Relaxed surfaces of Ca5SiGa19 (I4)

Miller indices refer to the conventional cell with roughly a = 9.7 Å, c = 10.5 Å. A slab's termination, or an adsorbate's site, needn't be the most stable one. Unless it was free, the lattice is the bulk crystal's, which may come from another functional.

A (120) slab (25 Ca, 95 Ga and 5 Si atoms), relaxed in r2SCAN:
125
Lattice="10.496 0 0 0 21.7339 0 0 0 23.7516" pbc="T T F"
Ga 3.999 0.013 7.432
Ga 6.517 0.02 7.435
Ga 2.613 2.191 7.416
Ga 7.87 2.221 7.379
Ga 2.619 6.499 7.411
Ga 7.872 6.492 7.373
Ga 6.508 8.693 7.433
Ga 2.566 10.856 7.435
Ga 7.933 10.854 7.393
Ga 6.498 13.016 7.446
Ga 2.609 15.232 7.409
Ga 7.851 15.209 7.428
Ga 3.982 17.417 7.439
Ga 6.499 17.401 7.435
Ga 2.584 19.585 7.423
Ga 7.888 19.58 7.403
Ga 4.045 4.339 7.515
Ga 3.986 8.676 7.452
Ga 3.967 13.054 7.467
Si 6.518 4.356 7.6
Ca 10.457 0.008 7.72
Ca 10.477 4.355 7.7
Ca 0.02 8.687 7.707
Ca 0.039 13.019 7.732
Ca 0.005 17.401 7.721
Ga 2.677 0.003 9.666
Ga 7.802 0.009 9.692
Ga 1.227 2.182 9.651
Ca 5.254 2.181 9.706
Ga 9.245 2.177 9.668
Ga 7.817 4.35 9.734
Ga 2.674 4.351 9.706
Ga 1.226 6.507 9.661
Ca 5.254 6.5 9.709
Ga 9.245 6.528 9.665
Ga 2.675 8.685 9.669
Ga 7.816 8.692 9.675
Si 1.254 10.854 9.702
Ca 5.241 10.86 9.675
Ga 9.295 10.862 9.666
Ga 2.662 13.032 9.692
Ga 7.813 13.031 9.68
Ga 1.238 15.225 9.679
Ca 5.249 15.218 9.705
Ga 9.249 15.207 9.668
Ga 2.701 17.391 9.694
Ga 7.787 17.385 9.689
Ga 1.23 19.559 9.694
Ca 5.246 19.583 9.696
Ga 9.235 19.554 9.694
Ga 6.454 8.702 11.839
Ca 0.012 0.024 11.881
Ga 4.008 0.012 11.874
Ga 6.453 0.029 11.885
Ga 2.599 2.177 11.88
Ga 7.886 2.176 11.886
Ga 4.013 4.342 11.897
Ga 6.454 4.338 11.913
Ca 10.494 4.358 11.884
Ga 2.611 6.52 11.876
Ga 7.85 6.52 11.876
Ga 4.013 8.698 11.854
Ca 10.494 8.682 11.868
Ga 2.599 10.863 11.872
Ga 7.886 10.864 11.865
Ca 0.012 13.016 11.871
Ga 4.008 13.028 11.877
Ga 6.453 13.011 11.867
Ga 2.645 15.223 11.873
Ga 7.839 15.199 11.864
Ga 4.072 17.387 11.876
Si 6.5 17.387 11.876
Ca 10.484 17.387 11.876
Ga 2.645 19.551 11.878
Ga 7.839 19.575 11.887
Si 1.254 2.186 14.049
Ca 5.254 6.54 14.043
Ga 2.674 8.689 14.046
Ga 7.817 8.691 14.017
Ca 5.254 10.859 14.045
Ca 5.249 19.556 14.046
Ga 2.662 0.008 14.06
Ga 7.813 0.01 14.071
Ca 5.241 2.181 14.076
Ga 9.295 2.178 14.086
Ga 7.816 4.348 14.077
Ga 2.675 4.355 14.082
Ga 1.226 6.533 14.091
Ga 9.245 6.513 14.086
Ga 1.227 10.858 14.1
Ga 9.245 10.864 14.084
Ga 2.677 13.037 14.086
Ga 7.802 13.032 14.059
Ga 1.23 15.215 14.057
Ca 5.246 15.191 14.056
Ga 9.235 15.22 14.057
Ga 2.701 17.383 14.058
Ga 7.787 17.389 14.063
Ga 1.238 19.549 14.072
Ga 9.249 19.567 14.084
Ca 0.039 0.021 16.02
Ca 0.02 4.354 16.045
Ca 10.457 13.032 16.032
Ca 0.005 17.374 16.03
Ca 10.477 8.685 16.052
Ga 4.045 8.702 16.236
Si 6.518 8.684 16.151
Ga 6.498 0.024 16.306
Ga 2.566 2.185 16.316
Ga 6.508 4.347 16.318
Ga 3.986 4.364 16.3
Ga 2.619 6.542 16.34
Ga 2.613 10.85 16.336
Ga 3.999 13.027 16.319
Ga 6.517 13.02 16.316
Ga 2.584 15.189 16.329
Ga 7.888 15.194 16.348
Ga 3.982 17.358 16.312
Ga 6.499 17.374 16.316
Ga 2.609 19.542 16.342
Ga 7.851 19.565 16.324
Ga 3.967 21.721 16.285
Ga 7.933 2.187 16.358
Ga 7.872 6.548 16.379
Ga 7.87 10.82 16.373

A (312) slab (20 Ca, 76 Ga and 4 Si atoms), relaxed in r2SCAN with the first 50 atoms held:
100
Lattice="8.6474 0 0 4.0924 21.6173 0 0 0 24.2492" pbc="T T F"
Ga 1.928 1.946 10.206
Si 6.217 6.284 10.166
Ga 10.462 10.577 10.162
Ga 6.085 14.927 10.185
Ga 10.397 19.214 10.183
Ga 6.593 0.109 10.801
Ga 4.432 2.301 10.788
Ca 7.646 3.359 10.779
Ga 2.255 4.452 10.785
Ga 8.678 6.577 10.811
Ca 3.287 7.692 10.803
Ga 6.491 8.745 10.817
Ga 4.316 10.918 10.801
Ca 7.549 12.021 10.791
Ga 10.763 13.064 10.806
Ga 8.576 15.233 10.811
Ca 3.175 16.32 10.802
Ga 6.424 17.431 10.777
Ga 4.248 19.582 10.773
Ca 7.476 20.648 10.79
Ga 0.438 0.452 11.435
Ga 4.755 4.806 11.383
Ga 8.989 9.075 11.401
Ga 4.604 13.422 11.412
Ga 8.914 17.723 11.424
Ga 5.178 0.899 12.838
Ga 9.49 5.186 12.835
Si 9.402 13.874 12.818
Ga 5 18.167 12.814
Ga 5.113 9.536 12.858
Ga 5.517 3.404 13.429
Ga 3.34 5.554 13.426
Ca 6.569 6.62 13.442
Ga 7.617 9.891 13.44
Ca 2.184 10.949 13.431
Ga 5.44 12.042 13.437
Ca 10.734 19.61 13.444
Ga 7.669 1.205 13.463
Ca 2.268 2.292 13.455
Ga 9.778 7.699 13.453
Ga 3.215 14.166 13.463
Ca 6.472 15.281 13.455
Ga 9.676 16.335 13.469
Ga 7.501 18.507 13.453
Ga 5.301 20.654 13.458
Ga 7.94 12.396 14.036
Ga 8.007 3.695 14.076
Ga 3.623 8.042 14.087
Ga 3.526 16.665 14.054
Ga 7.789 21.011 14.064
Ga 7.577 3.24 7.608
Ga 3.152 7.593 7.622
Ga 7.46 11.897 7.614
Ga 3.078 16.251 7.65
Si 7.36 20.558 7.66
Ga 11.762 18.768 7.934
Ga 3.342 1.398 8.032
Ga 1.435 3.302 7.963
Ga 7.586 5.761 8.006
Ga 5.68 7.635 7.995
Ga 3.224 10.11 7.964
Ga 9.974 11.978 7.954
Ga 7.482 14.426 7.981
Ga 5.603 16.325 7.974
Ga 9.82 20.654 8.048
Ca 0.196 0.21 8.243
Ca 4.481 4.522 8.231
Ca 8.754 8.851 8.233
Ca 4.395 13.166 8.227
Ca 8.655 17.522 8.209
Ga 5.896 1.593 8.517
Ga 1.519 5.879 8.532
Ga 5.781 10.218 8.542
Ga 10.047 14.54 8.534
Ga 5.699 18.904 8.496
Si 12.496 21.369 15.65
Ga 4.043 4.089 15.724
Ga 8.317 8.401 15.722
Ga 3.943 12.736 15.73
Ga 8.236 17.048 15.762
Ca 5.434 1.134 16.009
Ca 1.066 5.47 16.006
Ca 5.351 9.771 16.013
Ca 9.639 14.104 16.007
Ca 5.252 18.404 15.993
Ga 8.415 10.982 16.236
Ga 6.522 12.864 16.228
Ga 8.318 19.618 16.237
Ga 8.523 2.286 16.268
Ga 6.605 4.181 16.273
Ga 4.126 6.646 16.291
Ga 2.229 8.52 16.287
Ga 4.039 15.306 16.289
Ga 10.801 17.199 16.257
Ga 6.386 21.507 16.272
Ga 2.381 2.393 16.607
Ga 6.639 6.714 16.635
Ga 2.285 11.036 16.612
Ga 6.552 15.37 16.631
Ga 10.856 19.728 16.631

A (101) slab (10 Ca, 38 Ga and 2 Si atoms), relaxed in r2SCAN with the first 20 atoms held:
50
Lattice="8.6474 0 0 3.1849 8.0395 0 0 0 28.5702" pbc="T T F"
Ga 7.718 0.535 11.799
Ga 10.575 6.018 12.08
Ga 1.57 1.067 12.248
Ca 7.646 7.541 12.154
Ga 4.432 6.545 12.512
Ga 6.593 4.48 13.247
Ga 6.305 1.904 13.493
Ca 3.384 3.458 13.593
Ga 9.085 5.013 13.733
Ga 8.803 2.447 13.929
Ga 2.332 0.418 14.642
Ga 5.178 5.898 14.91
Ca 10.915 7.416 15.032
Ga 4.822 0.907 15.156
Ga 7.669 6.393 15.399
Ga 9.856 4.344 16.109
Ga 0.908 1.784 16.323
Ca 6.642 3.354 16.44
Ga 3.697 4.882 16.564
Ga 3.409 2.316 16.813
Ga 8.976 4.84 7.677
Ga 2.898 5.327 7.663
Ga 8.69 2.37 7.885
Ca 5.702 3.787 8.033
Ga 2.524 2.702 8.266
Ga 4.391 0.844 8.83
Ga 7.391 6.298 9.059
Ga 6.989 1.096 9.219
Ca 4.471 7.761 9.286
Ga 9.977 6.564 9.573
Ga 3.323 4.66 10.291
Si 3.105 2.121 10.734
Ga 5.873 5.165 10.793
Ca 8.811 3.628 10.874
Ga 5.593 2.523 11.064
Ga 5.495 0.332 17.584
Ca 5.508 7.28 17.748
Si 8.426 5.741 17.813
Ga 8.01 0.724 17.889
Ga 10.952 6.22 18.345
Ga 4.316 4.303 19.041
Ca 9.806 3.139 19.324
Ga 4.101 1.761 19.45
Ga 6.911 4.604 19.526
Ga 6.686 2.018 19.778
Ga 8.552 0.121 20.418
Ca 8.591 7.098 20.571
Ga 2.363 0.512 20.752
Ga 5.287 6.074 20.896
Ga 2.732 5.526 20.984

A (211) slab (15 Ca, 57 Ga and 3 Si atoms), relaxed in r2SCAN with the first 30 atoms held:
75
Lattice="8.6474 0 0 0.9074 14.2764 0 0 0 27.1758" pbc="T T F"
Ga 1.131 1.298 11.386
Ga 2.9 5.352 11.526
Ca 4.365 2.384 11.581
Ga 6.711 13.653 11.634
Ga 7.578 3.407 11.789
Ga 5.391 5.536 12.198
Ga 7.212 9.565 12.32
Ca 8.638 6.606 12.391
Ga 1.419 3.645 12.452
Ga 3.24 7.703 12.572
Ga 1.063 9.817 12.968
Ca 4.291 10.861 13.183
Ga 2.835 13.834 13.15
Ga 5.729 7.869 13.263
Ga 7.501 11.919 13.394
Ga 5.34 14.075 13.789
Si 6.217 3.828 13.917
Ca 7.646 0.84 13.976
Ga 1.345 12.138 14.081
Ga 2.255 1.913 14.185
Ga 8.678 3.996 14.605
Ga 1.815 8.047 14.711
Ga 4.755 2.149 14.839
Ca 3.287 5.093 14.804
Ga 6.491 6.125 15.014
Ga 4.316 8.263 15.402
Ga 6.085 12.317 15.542
Ga 8.989 6.341 15.65
Ca 7.549 9.348 15.597
Ga 2.116 10.371 15.805
Ga 5.201 10.891 7.798
Ga 0.88 12.955 7.804
Ca 2.152 10.043 7.879
Ga 3.451 12.871 8.104
Ga 7.771 11.208 8.268
Ga 8.626 1.102 8.442
Ga 4.224 2.846 8.416
Ca 6.449 14.112 8.513
Ga 6.728 2.842 8.84
Ga 2.52 1.073 8.998
Ga 8.563 6.966 9.216
Ca 1.188 3.97 9.295
Ga 4.296 5.219 9.268
Ga 2.418 7.074 9.526
Ga 6.84 5.234 9.82
Ca 5.438 8.243 9.939
Ga 8.53 9.361 9.963
Si 3.961 11.214 10.092
Ga 6.454 11.345 10.516
Ga 7.309 1.095 10.781
Ga 2.418 9.419 10.788
Ca 1.028 12.404 10.93
Ga 4.183 13.592 10.936
Ga 8.603 12.446 16.283
Ca 3.127 13.623 16.271
Ga 4.562 10.609 16.388
Ga 0.913 2.332 16.475
Ga 5.506 0.331 16.607
Ga 8.024 0.576 17.224
Ga 3.389 2.331 17.235
Ca 6.495 3.433 17.238
Ga 5.105 6.417 17.366
Ga 0.895 4.635 17.63
Ga 7.641 6.417 17.934
Ca 2.077 7.67 17.851
Ga 3.393 4.719 17.989
Si 0.685 10.557 18.058
Ga 5.162 8.821 18.26
Ga 3.225 10.573 18.698
Ca 6.329 11.757 18.686
Ga 4.042 0.385 18.812
Ga 7.696 8.806 18.762
Ga 9.32 12.967 19.099
Ga 6.499 0.522 19.258
Ga 3.163 12.981 19.362

A (100) slab (15 Ca, 57 Ga and 3 Si atoms), relaxed in r2SCAN:
75
Lattice="9.7197 0 0 0 10.496 0 0 0 30.579" pbc="T T F"
Ca 3.933 10.491 8.025
Ga 5.685 2.512 8.649
Ga 5.681 8.021 8.606
Ga 1.205 1.224 8.783
Ga 1.195 9.296 8.782
Ga 3.16 7.767 9.344
Ga 3.151 2.746 9.355
Ga 7.525 4.039 9.407
Ga 7.527 6.497 9.422
Ca 7.809 0.008 9.573
Ga 9.541 2.731 10.209
Ga 9.547 7.786 10.228
Ca 4.755 5.257 10.513
Ga 4.87 1.161 10.715
Si 4.844 9.277 10.708
Ga 1.823 4.022 11.195
Ga 1.839 6.489 11.192
Ga 6.782 2.632 11.439
Ga 6.771 7.884 11.446
Ca 1.969 10.486 11.629
Ca 8.74 5.244 12.319
Ga 8.768 1.251 12.363
Ga 3.739 2.653 12.422
Ga 3.729 7.844 12.428
Ga 8.756 9.271 12.372
Ga 0.964 2.669 13.311
Ga 5.738 4.034 13.345
Ga 0.948 7.822 13.301
Ga 5.74 6.475 13.355
Ca 5.832 10.472 13.445
Ga 7.757 2.668 14.281
Ca 2.846 5.245 14.303
Ga 7.763 7.826 14.289
Ga 2.874 1.223 14.386
Ga 2.856 9.282 14.386
Ca 0 0.009 15.289
Ga 4.86 2.587 15.289
Si 0 3.991 15.289
Ga 0 6.422 15.289
Ga 4.86 7.925 15.289
Ga 6.846 1.223 16.193
Ga 6.864 9.282 16.192
Ga 1.963 2.668 16.298
Ca 6.874 5.245 16.276
Ga 1.957 7.826 16.29
Ca 3.887 10.472 17.134
Ga 3.981 4.034 17.234
Ga 3.98 6.475 17.224
Ga 8.756 2.669 17.268
Ga 8.772 7.822 17.278
Ga 0.951 1.251 18.216
Ga 5.98 2.653 18.157
Ga 5.991 7.844 18.15
Ga 0.964 9.271 18.207
Ca 0.98 5.244 18.259
Ca 7.75 10.486 18.95
Ga 2.938 2.632 19.14
Ga 2.948 7.884 19.133
Ga 7.897 4.022 19.384
Ga 7.881 6.489 19.387
Ga 4.85 1.161 19.864
Si 4.876 9.277 19.871
Ca 4.965 5.257 20.066
Ga 0.179 2.731 20.37
Ga 0.172 7.786 20.351
Ca 1.911 0.008 21.006
Ga 6.569 2.746 21.224
Ga 2.194 4.039 21.172
Ga 2.192 6.497 21.157
Ga 6.56 7.767 21.235
Ga 8.515 1.224 21.795
Ga 8.525 9.296 21.797
Ga 4.035 2.512 21.93
Ga 4.039 8.021 21.973
Ca 5.786 10.491 22.554

A (130) slab (20 Ca, 76 Ga and 4 Si atoms), relaxed in r2SCAN with the first 38 atoms held:
100
Lattice="10.496 0 0 -5.248 15.3682 0 0 0 27.3272" pbc="T T F"
Ga -1.166 9.221 11.515
Si 1.244 9.221 11.515
Ca 5.232 9.221 11.515
Ga -2.597 11.364 11.818
Ga 2.59 11.376 11.827
Ga -1.235 13.541 12.141
Ca 5.255 13.535 12.122
Ga 1.207 13.538 12.151
Ga 2.59 0.313 12.433
Ga 7.899 0.303 12.446
Ga 4.013 2.448 12.761
Ga 6.455 2.438 12.758
Ca 0.007 2.467 12.756
Ga 2.611 4.61 13.051
Ga 7.859 4.61 13.051
Ca 0.007 6.754 13.347
Ga 4.013 6.773 13.342
Ga 6.455 6.783 13.345
Ga -2.597 8.918 13.657
Ga 2.59 8.908 13.67
Ga 4.013 11.048 13.962
Ca 0.007 11.054 13.981
Ga 6.455 11.051 13.952
Ga -2.658 13.213 14.276
Ga 2.651 13.226 14.285
Si 1.244 0 14.588
Ca 5.232 0 14.588
Ga 9.33 0 14.588
Ga 7.899 2.143 14.891
Ga 2.59 2.155 14.901
Ga -1.235 4.32 15.214
Ga 1.207 4.317 15.224
Ca 5.255 4.314 15.195
Ga 2.651 6.45 15.519
Ga 7.838 6.46 15.507
Ga -1.235 8.595 15.835
Ga 1.207 8.585 15.832
Ca 5.255 8.614 15.829
Ga 2.462 12.03 7.826
Ga 1.227 14.203 7.825
Ga -1.207 14.57 7.824
Ga 7.876 1.012 7.999
Ga 2.466 1.119 7.986
Ca 5.1 14.264 8.111
Ga 4.043 3.133 8.415
Si 6.517 3.088 8.497
Ca -0.092 3.098 8.62
Ga 2.595 5.293 8.637
Ga 7.829 5.26 8.629
Ga 6.448 7.401 8.997
Ga 3.914 7.508 8.982
Ca 0.035 7.36 9.237
Ga -2.537 9.476 9.225
Ga 2.469 9.681 9.174
Ga -3.851 11.648 9.605
Ca -0.189 11.707 9.72
Ga 4.162 11.669 9.667
Ga -2.598 13.905 9.858
Ga 2.597 13.808 10.03
Ga 1.208 0.675 10.281
Ga 9.222 0.677 10.305
Ca 5.268 0.684 10.39
Ga 2.68 2.814 10.593
Ga 7.804 2.82 10.626
Ga 1.205 4.913 10.868
Ca 5.237 4.932 10.913
Ga -1.258 4.964 10.881
Ga 2.641 7.057 11.192
Ga 7.813 7.109 11.198
Ga -2.656 10.771 16.122
Ga 2.696 10.73 16.158
Ga -1.229 12.929 16.437
Ga 1.241 12.894 16.43
Ca 5.266 12.861 16.426
Ga -2.696 15.037 16.749
Ga 2.717 15.013 16.732
Ca 0.018 1.772 16.935
Ga 4.004 1.831 17.037
Ga 6.5 1.789 17.012
Ga 7.87 4.033 17.323
Ga 2.592 3.98 17.481
Ca 0.123 6.138 17.625
Si 6.356 6.099 17.63
Ga 3.915 6.202 17.734
Ga 2.56 8.343 18.112
Ca -0.009 10.494 18.07
Ga -2.56 8.096 18.171
Ga 6.58 10.32 18.367
Ga 4.052 10.428 18.361
Ga -2.58 12.505 18.672
Ga 2.613 12.548 18.655
Ca 0.064 14.75 18.706
Ga -3.983 14.681 18.964
Ga 3.993 14.707 18.963
Ca 5.358 3.593 19.219
Ga 7.827 1.471 19.312
Ga 2.766 1.389 19.353
Ga 1.176 3.304 19.505
Ga 9.214 3.622 19.482
Ga 7.938 5.85 19.598
